Relaxed structures: Pnnm PtGe2(101) on Fd-3m C(100)

2 cells of PtGe2(101) on 13 of C(100), with [1-1-1] along [015]; the film is strained by +3.2% and −0.8% in the plane and −1.0% along its normal. The learned potential PET-MAD placed the film on the substrate, for up to three pairs of terminations. DFT then relaxed up to 6 Å on each side of the interface, with the rest of the substrate held and the rest of the film rigid, and the same atoms of each slab alone.

The strained slab of Pnnm PtGe2(101) alone (40 Ge and 20 Pt atoms), relaxed in r2SCAN+rVV10:
60
Lattice="-7.5494 -5.0329 0 5.0329 -7.5494 0 0 0 24" pbc="T T F"
Ge -0.783 -10.97 6.751
Pt -4.608 -9.351 6.781
Ge 1.363 -8.13 6.751
Ge -4.929 -6.872 6.751
Pt -0.775 -6.845 6.777
Pt -7.066 -5.587 6.777
Ge 0.475 -4.679 6.751
Pt -3.349 -3.06 6.781
Ge -2.177 -8.926 6.986
Ge 3.437 -6.779 6.987
Ge -2.854 -5.521 6.987
Ge -0.919 -2.635 6.986
Ge 0.019 -7.175 9.066
Ge -6.272 -5.917 9.066
Ge 2.082 -4.324 9.072
Ge -4.209 -3.066 9.072
Pt -1.335 -9.363 9.398
Pt 2.494 -6.858 9.399
Pt -3.797 -5.599 9.399
Pt -0.077 -3.072 9.398
Ge -2.606 -11.485 9.803
Ge -3.443 -8.045 9.79
Ge -1.348 -5.194 9.803
Ge -2.185 -1.754 9.79
Ge -0.276 -8.503 11.568
Ge 1.835 -5.682 11.592
Ge -4.456 -4.424 11.592
Ge 0.982 -2.212 11.568
Pt -1.575 -10.687 11.998
Pt 2.2 -8.168 11.999
Pt -4.091 -6.91 11.999
Pt -0.317 -4.396 11.998
Ge -3.722 -9.397 12.405
Ge -1.618 -6.578 12.429
Ge -2.464 -3.106 12.405
Ge -0.359 -0.287 12.429
Ge -0.536 -9.898 14.219
Ge 1.548 -7.042 14.237
Ge -4.743 -5.783 14.237
Ge 0.723 -3.607 14.219
Pt -1.823 -12.012 14.591
Pt 1.917 -9.49 14.592
Pt -4.374 -8.232 14.592
Pt -0.565 -5.721 14.591
Ge -1.896 -7.908 14.909
Ge 3.571 -5.72 14.911
Ge -2.72 -4.462 14.911
Ge -0.638 -1.617 14.909
Ge 1.189 -8.586 17.002
Ge -5.102 -7.328 17.002
Ge 0.459 -5.175 17.001
Ge -5.832 -3.917 17.001
Pt -0.952 -7.257 17.076
Pt 2.947 -4.759 17.081
Pt -3.344 -3.501 17.081
Pt 0.306 -0.965 17.076
Ge -2.188 -9.348 17.422
Ge 3.285 -7.166 17.414
Ge -3.006 -5.908 17.414
Ge -0.93 -3.057 17.422
